Relaxed structures from a DFT study of these cases:
- an O vacancy with added 2 Cl near the interface of amorphous HfO2 on amorphous In2O3
- an O vacancy near the interface of amorphous HfO2 on amorphous In2O3

They can include metastable forms and reference structures, such as a clean host or a free molecule. Learned potentials proposed many of the starting structures, and made any amorphous part.

A periodic cell (Cl2Hf40In52O157, charge +4), relaxed in r2SCAN:
251
Lattice="11 0 0 0 11 0 0 0 26.2338" pbc="T T T"
O 10.9 9.444 0.046
Hf 7.712 8.165 0.203
Hf 5.497 5.451 0.311
O 5.835 9.48 0.262
In 1.839 5.509 0.375
O 9.512 7.19 0.354
In 9.71 0.124 0.526
O 1.123 0.702 0.539
O 10.952 4.42 0.451
O 7.676 0.885 0.676
O 3.843 6.448 0.661
O 2.662 3.608 1.013
In 0.724 2.658 1.172
O 2.767 9.541 1.2
In 5.749 0.351 1.383
In 4.409 8.301 1.503
O 3.799 1.239 1.581
O 8.633 9.464 1.627
O 9.88 1.842 1.776
O 6.538 7.381 1.808
In 7.966 2.873 2.01
In 10.586 8.46 1.964
O 5.557 4.681 2.128
O 0.908 5.93 2.339
In 2.183 0.106 2.468
O 6.112 2.065 2.606
In 4.184 3.097 2.635
O 1.326 7.351 2.583
O 8.238 4.714 3.112
O 1.394 2.002 3.168
O 0.267 10.194 3.198
O 5.678 10.18 3.221
In 7.491 9.055 3.31
In 6.54 5.988 3.468
O 4.252 7.626 3.538
In 10.147 5.506 3.624
O 9.564 7.57 3.619
In 10.306 1.333 3.777
O 8.303 1.953 4.028
O 3.357 4.586 4.125
In 2.548 6.577 4.158
O 10.445 3.486 4.317
In 6.403 0.968 4.487
O 2.802 10.534 4.476
O 4.294 2.149 4.554
In 1.527 3.587 4.587
O 6.92 7.645 4.707
O 7.965 10.373 4.865
In 4.493 9.164 4.982
O 0.901 5.593 5.132
In 0.97 9.736 5.236
In 8.329 3.632 5.341
O 6.417 5.056 5.386
O 10.728 0.576 5.65
O 9.182 5.569 5.689
In 8.873 7.626 5.655
O 2.333 8.074 5.658
In 4.816 3.794 5.758
In 3.246 0.996 6.002
O 6.713 2.465 6.096
O 5.184 10.933 6.071
O 1.819 2.696 6.419
O 10.399 8.926 6.444
In 9.007 10.645 6.577
O 4.79 8.156 6.891
In 10.785 5.074 6.953
In 6.162 6.405 7.075
O 9.697 3.165 7.236
O 4.274 5.339 7.19
O 7.687 7.949 7.334
O 1.893 10.922 7.314
O 4.224 2.43 7.385
In 2.967 7.026 7.386
In 0.313 1.65 7.455
In 5.996 1.361 7.688
O 1.676 5.246 7.973
O 7.462 10.852 8.023
O 10.152 0.1 8.33
O 10.221 6.584 8.33
In 5.992 9.291 8.303
In 2.972 3.698 8.44
O 7.415 5.088 8.514
In 0.173 9.142 8.491
O 1.78 7.814 8.883
O 4.665 0.021 8.966
In 8.696 3.391 9.199
In 8.333 7.038 9.167
O 6.036 7.356 9.201
In 2.624 0.352 9.29
O 1.573 2.183 9.265
O 6.648 2.366 9.46
O 10.54 4.175 9.731
In 0.696 5.895 9.739
O 9.522 8.828 9.753
In 8.686 10.783 9.961
O 4.097 4.166 10.104
In 6.095 4.539 10.092
O 1.242 10.12 10.212
O 6.637 9.871 10.431
O 9.355 1.751 10.575
In 5.728 0.814 10.693
In 0.361 2.807 11.045
In 2.1 8.415 10.971
O 3.754 7.281 11.061
O 7.895 4.205 11.186
O 3.651 1.242 11.328
O 7.955 7.187 11.268
In 5.83 7.872 11.254
O 0.451 7.13 11.393
O 1.681 4.715 11.475
O 5.798 5.769 11.829
In 3.714 5.318 11.928
In 9.666 8.215 11.876
O 8.956 10.261 12.078
Cl 3.53 10.697 12.151
O 6.751 1.092 12.415
In 8.291 2.551 12.354
O 0.979 1.581 12.701
O 10.253 3.654 12.794
In 7.714 5.672 12.86
In 0.266 5.479 12.958
O 4.485 3.644 13.111
O 5.825 8.762 13.214
In 10.554 10.979 13.239
In 2.917 2.403 13.315
O 9.51 6.667 13.442
O 10.971 8.979 13.38
In 7.265 10.269 13.401
Cl 2.74 8.618 13.462
O 9.251 1.56 13.964
O 7.273 3.701 14.09
O 1.579 3.91 14.223
O 4.002 5.994 14.2
Hf 0.068 2.62 14.623
O 6.57 6.277 14.611
O 3.525 1.119 14.779
Hf 5.379 4.396 14.814
O 0.788 6.388 14.758
Hf 4.841 7.928 14.853
O 8.679 9.212 14.86
O 0.44 0.53 15.093
Hf 10.447 7.988 15.097
O 6.939 0.413 15.177
In 2.236 10.513 15.252
Hf 7.957 2.29 15.576
O 9.684 3.672 15.619
Hf 2.44 5.529 15.565
O 1.18 8.754 15.786
O 4.129 9.774 15.781
O 3.596 3.866 15.919
O 6.273 8.458 16.069
Hf 5.007 0.66 16.196
O 5.939 2.669 16.173
O 9.281 6.499 16.293
O 3.382 7.215 16.358
O 9.144 0.951 16.576
O 0.893 2.404 16.59
Hf 7.273 6.847 16.558
Hf 8.141 10.155 16.599
O 5.77 5.378 16.729
O 10.162 9.643 17.087
Hf 9.443 4.713 17.326
Hf 0.062 0.692 17.432
O 1.752 5.054 17.399
O 8.054 3.247 17.458
Hf 2.196 8.382 17.484
O 6.277 10.748 17.522
Hf 2.577 3.09 17.645
O 1.755 10.437 17.625
O 3.759 1.178 17.66
O 7.984 8.375 17.835
Hf 6.268 4.005 18.029
O 0.585 7.433 18.194
O 7.713 5.609 18.302
O 4.41 3.485 18.54
O 10.636 4.402 18.826
O 1.509 1.595 18.939
Hf 9.909 8.62 18.883
O 8.447 10.419 18.868
O 10.093 1.516 19.057
O 3.126 9.015 19.217
Hf 6.569 9.654 19.159
Hf 2.975 0.124 19.357
Hf 1.204 5.779 19.446
O 5.863 7.794 19.375
O 2.144 3.841 19.646
O 3.131 6.288 19.575
O 4.963 10.64 19.948
O 9.075 7.177 19.989
Hf 0.262 2.865 20.14
O 6.15 4.453 20.111
Hf 7.165 6.386 20.281
O 10.538 9.89 20.273
Hf 8.927 0.595 20.46
Hf 4.108 3.629 20.523
Hf 4.045 7.659 20.535
O 7.201 1.773 20.615
O 0.539 7.383 20.723
O 3.715 1.664 20.761
O 7.185 10.19 21.092
O 0.307 4.867 21.216
O 1.97 10.703 21.203
O 8.448 5.103 21.342
O 9.598 2.458 21.352
Hf 5.636 0.733 21.564
O 5.489 6.652 21.567
Hf 7.46 3.462 21.849
Hf 0.871 9.074 21.776
Hf 9.915 6.503 21.895
O 1.117 2.422 21.992
O 3.223 4.688 21.998
O 7.818 7.546 22.06
O 2.814 8.021 22.087
O 5.381 2.821 22.183
O 9.323 0.084 22.388
O 10.034 8.487 22.691
O 4.268 10.868 22.737
Hf 2.476 0.992 22.822
Hf 8.069 9.516 22.907
Hf 1.337 4.383 23.015
Hf 10.253 1.732 23.273
O 6.479 4.739 23.252
O 0.647 6.388 23.285
Hf 6.503 6.757 23.439
O 6.791 0.298 23.511
O 8.254 2.796 23.534
Hf 4.465 4.326 23.615
O 6.21 8.786 23.714
O 0.805 0.508 23.77
O 3.003 2.759 23.826
O 1.184 8.946 23.877
O 10.812 3.583 24.04
O 9.195 6.248 23.977
Hf 2.65 7.267 24.031
O 4.584 6.359 24.06
O 2.511 5.163 24.532
Hf 5.037 10.259 24.546
Hf 10.489 7.814 24.75
O 8.638 9.036 24.843
O 3.125 0.336 24.869
O 9.35 1.11 24.994
O 3.563 8.836 24.951
Hf 7.402 1.754 25.065
In 9.39 4.623 25.291
O 5.458 1.111 25.542
O 6.856 6.557 25.522
O 4.933 3.842 25.551
Hf 1.829 9.973 25.616
O 1.31 7.319 25.71
In 3.548 2.153 25.859
O 7.803 3.584 26.192

A periodic cell (Cl2Hf40In52O157, charge +4), relaxed in r2SCAN:
251
Lattice="11 0 0 0 11 0 0 0 26.2338" pbc="T T T"
O 10.864 9.443 0.016
Hf 7.692 8.118 0.204
In 1.868 5.533 0.346
Hf 5.562 5.454 0.338
O 9.503 7.15 0.339
O 5.827 9.474 0.256
O 1.043 0.74 0.541
O 10.963 4.514 0.464
In 9.74 0.145 0.627
O 3.862 6.414 0.574
O 7.686 0.86 0.728
O 2.652 3.615 0.981
In 0.699 2.727 1.196
O 2.68 9.512 1.191
In 5.724 0.337 1.39
In 4.362 8.286 1.388
O 3.766 1.231 1.571
O 6.424 7.22 1.649
O 8.612 9.37 1.657
O 9.842 1.919 1.855
In 10.62 8.352 1.892
In 7.893 2.906 2.041
O 5.526 4.595 2.122
O 1.337 6.878 2.154
In 2.112 0.135 2.434
O 6.09 2.007 2.648
In 4.155 3.043 2.666
O 0.954 5.531 2.769
O 8.148 4.831 2.91
O 0.234 10.126 3.021
O 1.371 2.059 3.168
O 5.578 10.17 3.23
In 7.448 9.201 3.335
O 4.254 7.559 3.431
In 6.404 5.986 3.455
In 9.966 5.477 3.56
O 9.967 7.573 3.76
In 10.269 1.57 3.881
In 2.528 6.52 4.007
O 8.248 2.167 4.138
O 3.436 4.542 4.099
O 10.534 3.634 4.425
O 7.131 7.604 4.516
O 2.658 10.596 4.468
In 6.307 1.004 4.564
O 4.286 2.064 4.63
In 1.595 3.647 4.631
In 4.253 9.136 4.885
O 7.871 10.528 4.87
In 0.766 9.659 5.024
O 6.364 5.037 5.407
O 2.227 8.124 5.388
O 10.671 0.546 5.611
In 8.184 3.682 5.576
O 1.328 5.607 5.591
O 9.22 5.53 5.659
In 8.913 7.57 5.685
In 4.746 3.729 5.836
In 3.147 0.92 6.09
O 6.598 2.422 6.225
O 5.074 10.758 6.153
O 1.765 2.591 6.367
O 10.323 8.976 6.454
In 8.927 10.664 6.605
O 4.607 7.949 6.675
In 10.777 4.985 6.998
In 2.643 6.767 7.091
O 4.155 5.222 7.198
In 5.992 6.342 7.181
O 7.545 7.908 7.213
O 9.594 3.158 7.283
In 0.289 1.643 7.485
O 4.111 2.345 7.509
O 1.83 10.939 7.501
In 5.922 1.353 7.857
In 5.75 9.321 7.91
O 7.369 10.785 8.059
O 1.582 5.109 8.165
O 10.047 0.186 8.328
O 10.116 6.537 8.263
In 0.271 9.356 8.444
O 7.287 5.165 8.558
In 2.973 3.665 8.666
O 1.738 7.801 8.699
O 4.705 10.898 9.016
In 8.27 7.158 9.08
O 5.924 7.64 9.171
O 1.421 2.242 9.28
In 8.624 3.407 9.269
In 2.685 0.504 9.461
O 6.619 2.42 9.542
O 9.556 8.876 9.677
O 10.404 4.245 9.824
In 0.556 5.955 9.764
In 8.639 10.797 9.997
O 4.068 4.63 10.069
In 6.069 4.551 10.216
O 1.306 10.142 10.204
O 9.318 1.762 10.634
In 2.238 8.404 10.697
In 5.6 0.843 10.824
O 3.706 1.799 10.839
O 6.777 10.04 10.887
In 0.334 2.889 11.079
O 7.882 4.267 11.242
O 7.944 7.221 11.178
In 5.83 7.957 11.251
O 0.509 7.255 11.378
O 1.618 4.786 11.493
O 3.743 7.417 11.488
In 9.677 8.2 11.802
O 5.79 5.84 11.897
In 3.661 5.359 12.04
O 9.139 10.223 12.126
Cl 3.912 10.314 12.277
In 8.297 2.621 12.399
O 6.705 1.259 12.508
O 1.025 1.628 12.713
O 10.263 3.694 12.839
In 3.187 2 12.872
In 7.696 5.767 12.871
In 0.268 5.542 13.018
O 4.4 3.647 13.164
Cl 1.784 9.245 13.203
In 7.233 10.319 13.188
In 10.565 0.077 13.298
O 6.009 8.625 13.288
O 9.514 6.742 13.396
O 0.122 8.972 13.531
O 9.289 1.607 13.982
O 7.281 3.713 14.141
O 3.985 6.055 14.216
O 1.53 4.098 14.297
Hf 0.19 2.692 14.603
O 3.543 1.218 14.74
O 6.576 6.228 14.675
Hf 5.359 4.373 14.816
O 0.794 6.537 14.799
Hf 4.889 7.955 14.845
O 8.834 9.197 14.832
O 6.996 0.357 15.11
O 0.456 0.551 15.128
Hf 10.482 8.021 15.399
O 4.192 9.793 15.515
In 2.295 10.676 15.494
Hf 8 2.27 15.554
O 9.728 3.636 15.646
Hf 2.431 5.568 15.561
O 1.312 8.816 15.844
O 3.612 3.931 15.991
Hf 5.065 0.683 16.087
O 5.95 2.629 16.149
O 6.289 8.426 16.101
O 9.276 6.473 16.323
O 3.413 7.252 16.395
Hf 8.139 10.111 16.532
O 9.143 0.898 16.591
O 0.926 2.39 16.616
Hf 7.251 6.795 16.594
O 5.756 5.332 16.779
O 10.161 9.547 17.049
Hf 9.446 4.674 17.328
Hf 0.045 0.719 17.447
O 1.683 5.052 17.376
O 3.701 1.076 17.52
O 8.056 3.212 17.452
O 6.272 10.734 17.458
Hf 2.587 3.137 17.623
Hf 2.216 8.314 17.578
O 1.682 10.413 17.733
O 7.986 8.363 17.836
Hf 6.271 3.944 18.04
O 0.491 7.404 18.101
O 7.715 5.566 18.323
O 4.439 3.309 18.568
O 10.618 4.376 18.84
O 8.464 10.424 18.847
Hf 9.884 8.619 18.906
O 1.541 1.645 18.964
O 10.103 1.531 19.069
Hf 6.574 9.686 19.123
O 3.229 9.103 19.194
Hf 3.001 0.173 19.349
O 3.011 6.508 19.346
Hf 1.151 5.779 19.405
O 5.87 7.827 19.366
O 2.181 3.915 19.634
O 5.014 10.752 19.908
O 9.048 7.174 19.987
O 6.122 4.443 20.103
Hf 0.281 2.87 20.156
Hf 7.144 6.376 20.264
O 10.506 9.918 20.29
Hf 8.943 0.59 20.473
Hf 4.123 3.591 20.538
Hf 4.03 7.677 20.486
O 7.22 1.785 20.629
O 0.495 7.422 20.642
O 3.682 1.659 20.824
O 7.197 10.199 21.08
O 0.3 4.878 21.202
O 1.955 10.71 21.195
O 8.444 5.098 21.322
O 9.621 2.445 21.372
O 5.451 6.642 21.507
Hf 5.66 0.741 21.579
Hf 0.855 9.088 21.751
Hf 7.47 3.464 21.868
Hf 9.904 6.502 21.874
O 1.129 2.437 22.001
O 3.228 4.71 21.962
O 2.794 8.04 22.028
O 7.795 7.54 22.051
O 5.393 2.815 22.188
O 9.317 0.089 22.417
O 10.015 8.488 22.67
O 4.269 10.868 22.734
Hf 2.489 1.002 22.81
Hf 8.055 9.516 22.902
Hf 1.339 4.394 22.999
O 6.466 4.766 23.212
O 0.685 6.425 23.208
Hf 10.257 1.733 23.308
Hf 6.446 6.787 23.401
O 6.791 0.303 23.524
O 8.255 2.792 23.556
Hf 4.46 4.35 23.606
O 6.169 8.811 23.672
O 0.822 0.526 23.796
O 3.018 2.774 23.804
O 1.169 8.979 23.841
O 9.261 6.231 23.952
O 4.541 6.399 23.979
Hf 2.627 7.286 23.984
O 10.822 3.596 24.05
O 2.507 5.178 24.503
Hf 5.027 10.277 24.545
Hf 10.475 7.824 24.712
O 8.593 8.985 24.826
O 3.131 0.366 24.885
O 3.533 8.86 24.945
O 9.37 1.106 25.047
Hf 7.429 1.741 25.098
In 9.392 4.646 25.308
O 6.882 6.53 25.433
O 4.951 3.868 25.526
O 5.474 1.117 25.569
O 1.29 7.324 25.647
Hf 1.787 10.012 25.573
In 3.567 2.195 25.847
O 7.801 3.58 26.195

A periodic cell (Cl2Hf40In52O157, charge +2), relaxed in r2SCAN:
251
Lattice="11 0 0 0 11 0 0 0 26.2338" pbc="T T T"
O 10.903 9.508 0.014
Hf 5.451 5.572 0.243
Hf 7.725 8.18 0.222
O 5.846 9.521 0.239
O 9.526 7.2 0.302
O 1.061 0.862 0.531
O 10.919 4.615 0.463
In 9.811 0.228 0.625
O 3.79 6.555 0.554
O 7.717 0.888 0.738
In 1.728 5.759 0.742
O 2.687 3.732 0.965
O 2.81 9.733 1.09
In 0.75 2.899 1.314
In 5.706 0.398 1.357
In 4.323 8.365 1.466
O 3.77 1.336 1.56
O 6.446 7.342 1.684
O 8.663 9.405 1.663
O 9.894 2.014 1.831
In 10.697 8.411 1.921
In 7.918 2.893 1.991
O 5.521 4.706 2.027
O 1.501 7.403 2.156
In 2.119 0.195 2.406
O 6.078 2.093 2.593
In 4.168 3.149 2.635
O 1.027 4.899 2.865
O 8.169 4.723 3.075
O 0.184 10.268 3.084
O 1.367 2.017 3.232
O 5.578 10.207 3.181
In 7.412 9.169 3.276
In 6.394 5.997 3.424
O 4.24 7.526 3.446
In 10.099 5.375 3.509
O 9.912 7.475 3.676
In 10.286 1.461 3.838
In 2.335 6.538 3.842
O 8.243 1.991 4.037
O 3.494 4.562 4.15
O 2.711 10.568 4.4
In 6.33 0.981 4.486
O 7.056 7.616 4.515
O 4.342 2.045 4.577
In 1.555 3.679 4.584
O 10.413 3.486 4.667
In 4.246 9.071 4.889
O 7.821 10.421 4.9
In 0.83 9.701 5.066
In 8.248 3.644 5.374
O 6.377 5.044 5.386
O 2.231 8.12 5.384
O 10.637 0.517 5.633
O 9.206 5.531 5.633
O 1.292 5.64 5.577
In 8.895 7.552 5.574
In 4.771 3.737 5.77
In 3.168 0.942 5.962
O 6.655 2.426 6.148
O 5.086 10.723 6.155
O 1.796 2.607 6.356
O 10.33 8.916 6.408
In 8.925 10.592 6.594
O 4.613 7.91 6.687
In 10.737 4.959 6.931
In 2.626 6.742 7.033
In 6.029 6.317 7.13
O 4.163 5.181 7.226
O 7.593 7.897 7.177
O 9.608 3.121 7.34
O 1.817 10.853 7.286
In 0.252 1.63 7.403
O 4.143 2.28 7.444
In 5.96 1.315 7.738
In 5.786 9.28 7.875
O 1.541 5.049 8.119
O 7.383 10.756 8.081
O 10.085 0.103 8.313
O 10.108 6.484 8.274
In 0.219 9.201 8.399
In 2.966 3.642 8.486
O 7.303 5.116 8.563
O 1.716 7.722 8.704
O 4.69 10.887 8.996
In 8.272 7.129 9.071
O 6.007 7.582 9.113
In 2.639 0.332 9.176
O 1.473 2.142 9.223
In 8.641 3.386 9.25
O 6.602 2.352 9.483
In 0.572 5.908 9.724
O 9.569 8.818 9.704
O 10.392 4.23 9.924
In 8.687 10.741 9.997
O 4.058 4.242 10.114
O 1.3 10.085 10.112
In 6.053 4.484 10.152
O 9.296 1.735 10.591
In 5.738 0.779 10.722
In 2.114 8.376 10.821
O 6.669 9.93 10.817
In 0.352 2.787 11.013
O 3.748 7.285 11.071
O 7.971 7.219 11.191
In 5.811 7.927 11.186
O 7.832 4.172 11.259
Cl 3.487 1.407 11.377
O 0.501 7.129 11.39
O 1.654 4.671 11.524
O 5.795 5.844 11.778
In 3.689 5.357 11.929
In 9.713 8.192 11.858
O 8.935 10.194 12.093
In 8.305 2.532 12.408
O 6.695 1.19 12.48
O 0.47 1.247 12.63
O 10.286 3.568 12.83
In 7.715 5.74 12.765
In 0.271 5.444 12.99
Cl 3.04 9.321 13.042
O 4.643 3.782 13.105
O 5.814 8.643 13.242
In 7.092 10.264 13.237
O 1.67 1.259 13.445
O 9.528 6.605 13.394
O 0.008 8.871 13.44
In 10.117 10.698 13.701
In 3.156 2.711 13.908
O 9.161 1.546 14.069
O 7.31 3.615 14.203
O 3.972 6.111 14.181
O 1.494 3.981 14.279
Hf 0.056 2.51 14.573
O 6.687 6.176 14.604
O 3.751 0.992 14.785
Hf 5.537 4.455 14.822
O 0.798 6.392 14.828
O 8.696 9.285 14.758
Hf 4.692 8.04 14.864
In 2.173 10.586 14.963
O 6.889 0.33 15.193
Hf 10.524 7.972 15.2
O 0.258 0.41 15.305
Hf 2.459 5.55 15.592
Hf 7.933 2.198 15.663
O 9.754 3.542 15.712
O 1.313 8.81 15.695
O 3.612 3.814 15.799
O 6.244 8.43 15.976
O 3.919 9.708 15.965
Hf 5.016 0.605 16.297
O 5.93 2.607 16.277
O 9.252 6.459 16.285
O 3.432 7.157 16.423
O 1.035 2.322 16.526
Hf 7.242 6.819 16.553
Hf 8.098 10.051 16.577
O 9.081 0.828 16.669
O 5.748 5.358 16.742
O 10.104 9.359 16.948
Hf 9.437 4.687 17.321
Hf 0.093 0.723 17.444
O 1.833 5.001 17.412
Hf 2.309 8.504 17.423
O 8.062 3.216 17.514
O 6.288 10.658 17.566
O 3.734 1.149 17.721
Hf 2.574 3.051 17.715
O 7.909 8.324 17.831
O 1.607 10.418 17.83
Hf 6.276 3.98 18.05
O 0.713 7.444 18.111
O 7.695 5.59 18.295
O 4.409 3.483 18.537
O 10.675 4.426 18.788
Hf 9.982 8.587 18.871
O 8.526 10.334 18.864
O 1.503 1.645 18.958
O 10.087 1.568 19.056
O 3.185 9.01 19.235
Hf 6.613 9.615 19.207
Hf 2.966 0.114 19.422
Hf 1.259 5.801 19.405
O 5.859 7.783 19.402
O 3.19 6.24 19.613
O 2.156 3.847 19.668
O 9.09 7.165 19.938
O 4.99 10.646 19.966
O 6.154 4.449 20.111
Hf 0.256 2.909 20.169
Hf 7.172 6.377 20.274
O 10.58 9.897 20.252
Hf 8.963 0.59 20.446
Hf 4.124 3.646 20.535
O 7.229 1.776 20.589
O 0.536 7.411 20.638
Hf 4.058 7.638 20.572
O 3.705 1.677 20.779
O 7.227 10.223 21.089
O 0.323 4.895 21.189
O 1.969 10.718 21.238
O 8.468 5.103 21.315
O 9.603 2.475 21.364
Hf 5.662 0.749 21.569
O 5.507 6.636 21.584
Hf 7.486 3.457 21.847
Hf 0.891 9.066 21.765
Hf 9.93 6.511 21.861
O 1.112 2.437 22.008
O 3.239 4.707 21.972
O 7.83 7.578 22.002
O 2.806 8.005 22.1
O 5.405 2.827 22.163
O 9.367 0.1 22.377
O 10.042 8.506 22.649
O 4.279 10.899 22.732
Hf 2.508 1.044 22.834
Hf 8.083 9.543 22.903
Hf 1.354 4.428 23.037
O 6.51 4.757 23.215
O 0.632 6.422 23.237
Hf 10.265 1.756 23.303
Hf 6.585 6.77 23.44
O 6.808 0.306 23.496
O 8.26 2.762 23.522
Hf 4.478 4.39 23.607
O 6.205 8.803 23.668
O 0.848 0.552 23.832
O 3.015 2.818 23.801
O 9.163 6.28 23.907
O 1.178 8.989 23.854
O 10.803 3.623 24.039
O 4.663 6.396 24.126
Hf 2.658 7.281 24.088
O 2.554 5.215 24.468
Hf 5.055 10.284 24.546
Hf 10.487 7.856 24.718
O 8.615 9.025 24.815
O 3.168 0.438 24.857
O 3.543 8.916 24.923
O 9.372 1.075 25.009
Hf 7.449 1.756 25.095
In 9.398 4.716 25.296
O 5.495 1.147 25.544
O 4.979 3.889 25.514
O 6.94 6.547 25.491
Hf 1.795 10.117 25.537
O 1.266 7.31 25.636
In 3.549 2.268 25.854
O 7.869 3.56 26.154

A periodic cell (Cl2Hf40In52O157, charge +2), relaxed in HSE06:
251
Lattice="11 0 0 0 11 0 0 0 26.2338" pbc="T T T"
O 10.896 9.506 0.038
Hf 5.415 5.599 0.232
Hf 7.706 8.159 0.25
O 5.799 9.521 0.286
O 9.508 7.222 0.372
O 1.05 0.862 0.537
O 10.901 4.576 0.479
In 9.798 0.212 0.64
O 3.735 6.546 0.562
O 7.712 0.859 0.746
In 1.69 5.735 0.786
O 2.662 3.715 0.973
O 2.778 9.758 1.11
In 0.737 2.866 1.297
In 5.692 0.407 1.369
In 4.256 8.358 1.44
O 3.762 1.35 1.577
O 6.371 7.288 1.637
O 8.629 9.391 1.71
O 9.889 1.981 1.854
In 10.684 8.409 1.935
In 7.928 2.878 1.977
O 5.497 4.718 2.024
O 1.483 7.404 2.162
In 2.105 0.214 2.421
O 6.082 2.114 2.583
In 4.168 3.168 2.63
O 1.012 4.926 2.886
O 8.182 4.715 3.085
O 0.18 10.265 3.088
O 1.34 2.035 3.235
O 5.582 10.286 3.238
In 7.398 9.263 3.327
In 6.423 6.008 3.379
O 4.186 7.62 3.449
In 10.1 5.398 3.522
O 9.999 7.484 3.741
In 10.286 1.507 3.871
In 2.315 6.575 3.85
O 8.245 2.022 4.035
O 3.47 4.586 4.145
O 7.133 7.619 4.441
In 6.314 1.047 4.484
O 2.666 10.619 4.451
O 4.335 2.087 4.589
In 1.551 3.699 4.576
O 10.409 3.521 4.696
In 4.189 9.132 4.898
In 0.785 9.703 5.046
O 7.784 10.485 4.954
In 8.209 3.703 5.309
O 6.334 5.103 5.354
O 2.198 8.15 5.398
O 10.642 0.537 5.648
O 9.184 5.544 5.641
O 1.294 5.659 5.59
In 8.909 7.567 5.586
In 4.74 3.803 5.76
In 3.157 0.992 6.002
O 6.659 2.489 6.123
O 5.037 10.771 6.203
O 1.778 2.634 6.352
O 10.311 8.96 6.439
In 8.927 10.64 6.61
O 4.605 7.977 6.686
In 10.733 4.963 6.909
In 2.598 6.781 7.032
In 6.017 6.389 7.086
O 7.568 7.92 7.146
O 4.157 5.265 7.24
In 0.282 1.652 7.437
O 4.161 2.399 7.408
O 9.67 3.149 7.412
O 1.829 10.947 7.397
In 5.963 1.406 7.721
In 5.755 9.379 7.854
O 1.539 5.085 8.132
O 7.362 10.822 8.067
O 10.069 0.158 8.331
O 10.034 6.446 8.277
In 0.217 9.303 8.427
In 2.984 3.708 8.513
O 7.249 5.232 8.548
O 1.662 7.771 8.676
O 4.685 0.062 9.034
In 8.23 7.203 9.063
O 6.026 7.777 9.152
In 2.647 0.408 9.297
O 1.547 2.196 9.296
In 8.693 3.439 9.285
O 6.654 2.437 9.436
In 0.512 5.947 9.687
O 9.533 8.88 9.699
O 10.432 4.242 10.012
In 8.626 10.799 9.998
In 6.071 4.549 10.124
O 4.115 4.072 10.18
O 1.312 10.094 10.165
O 9.315 1.753 10.619
In 5.699 0.994 10.719
In 2.134 8.342 10.773
O 6.669 10.124 10.87
O 3.769 7.267 11.015
In 0.4 2.801 11.08
O 7.854 4.243 11.217
O 7.927 7.281 11.207
In 5.798 7.995 11.22
O 0.452 7.178 11.336
O 3.628 1.215 11.378
O 1.711 4.723 11.511
O 5.78 5.859 11.764
In 9.664 8.235 11.846
In 3.718 5.324 11.945
O 8.966 10.275 12.135
Cl 3.503 10.678 12.127
In 8.348 2.629 12.403
O 6.656 1.376 12.468
O 1.006 1.547 12.692
In 7.678 5.767 12.792
O 10.298 3.615 12.853
In 0.276 5.444 12.885
O 4.506 3.646 13.096
In 7.058 10.426 13.117
O 5.802 8.766 13.247
In 10.582 10.986 13.225
In 2.962 2.39 13.368
O 9.537 6.611 13.353
Cl 2.696 8.572 13.393
O 10.83 8.974 13.458
O 9.279 1.537 13.963
O 7.33 3.717 14.128
O 1.627 3.826 14.248
O 4.026 5.956 14.197
O 6.599 6.317 14.538
O 3.553 1.033 14.748
Hf 0.096 2.577 14.651
O 0.841 6.288 14.678
Hf 5.442 4.368 14.799
Hf 4.838 7.865 14.874
O 7.023 0.259 15.109
O 0.48 0.488 15.079
Hf 10.48 7.802 15.087
In 2.232 10.422 15.194
O 8.577 8.628 15.293
Hf 7.979 2.219 15.561
Hf 2.47 5.46 15.556
O 9.693 3.574 15.664
O 1.145 8.697 15.814
O 4.092 9.721 15.785
O 3.654 3.831 15.921
O 5.958 2.571 16.102
Hf 5.026 0.592 16.179
O 9.461 6.342 16.347
O 3.349 7.161 16.337
O 6.055 8.254 16.308
O 9.195 0.909 16.548
Hf 7.426 6.903 16.462
O 0.944 2.362 16.592
O 5.901 5.331 16.631
Hf 8.217 10.105 16.65
O 10.224 9.717 17.248
Hf 9.443 4.61 17.371
O 1.784 5 17.391
Hf 0.105 0.657 17.464
O 8.025 3.153 17.474
Hf 2.241 8.371 17.485
O 6.319 10.685 17.472
O 3.801 1.138 17.642
Hf 2.616 3.047 17.645
O 1.808 10.409 17.638
O 8.03 8.345 17.912
Hf 6.291 4.002 17.998
O 0.641 7.416 18.208
O 7.742 5.589 18.263
O 4.448 3.453 18.531
O 10.678 4.353 18.839
O 1.551 1.562 18.946
Hf 9.977 8.575 18.944
O 8.42 10.443 18.885
O 10.136 1.489 19.075
O 3.177 8.986 19.24
Hf 6.577 9.64 19.16
Hf 3.008 0.092 19.368
Hf 1.233 5.745 19.435
O 5.877 7.801 19.478
O 2.181 3.808 19.632
O 3.148 6.27 19.569
O 5.005 10.683 19.922
O 9.102 7.118 20.003
O 6.182 4.449 20.077
Hf 0.306 2.836 20.159
Hf 7.186 6.368 20.271
O 10.536 9.88 20.32
Hf 8.952 0.579 20.48
Hf 4.147 3.609 20.518
O 7.237 1.769 20.649
Hf 4.051 7.608 20.587
O 0.534 7.393 20.693
O 3.721 1.648 20.784
O 7.191 10.191 21.1
O 0.344 4.852 21.197
O 1.991 10.675 21.218
O 9.648 2.423 21.367
O 8.459 5.09 21.359
Hf 5.668 0.729 21.57
O 5.492 6.583 21.597
Hf 0.896 9.045 21.805
Hf 7.47 3.456 21.878
O 3.248 4.671 21.949
Hf 9.937 6.487 21.899
O 1.138 2.403 22.011
O 7.82 7.552 22.047
O 2.816 7.984 22.127
O 5.405 2.822 22.157
O 9.334 0.072 22.416
O 10.036 8.473 22.693
O 4.291 10.873 22.738
Hf 2.527 1.015 22.809
Hf 8.06 9.513 22.918
Hf 1.369 4.394 23.024
O 0.662 6.388 23.233
Hf 10.277 1.714 23.303
O 6.5 4.734 23.25
Hf 6.544 6.755 23.446
O 6.798 0.282 23.525
O 8.276 2.736 23.53
Hf 4.465 4.368 23.608
O 6.183 8.787 23.694
O 0.865 0.498 23.805
O 3.03 2.788 23.799
O 1.165 8.944 23.894
O 10.831 3.571 24.042
O 9.22 6.236 23.965
Hf 2.628 7.249 24.117
O 4.649 6.376 24.167
O 2.568 5.18 24.443
Hf 5.038 10.27 24.566
Hf 10.466 7.831 24.754
O 8.588 8.989 24.838
O 3.17 0.435 24.862
O 9.387 1.056 25.025
O 3.511 8.908 24.957
Hf 7.458 1.715 25.096
In 9.421 4.629 25.274
O 4.965 3.886 25.526
O 6.933 6.539 25.486
Hf 1.781 10.131 25.537
O 5.495 1.135 25.562
O 1.225 7.236 25.652
In 3.558 2.266 25.856
O 7.898 3.513 26.157
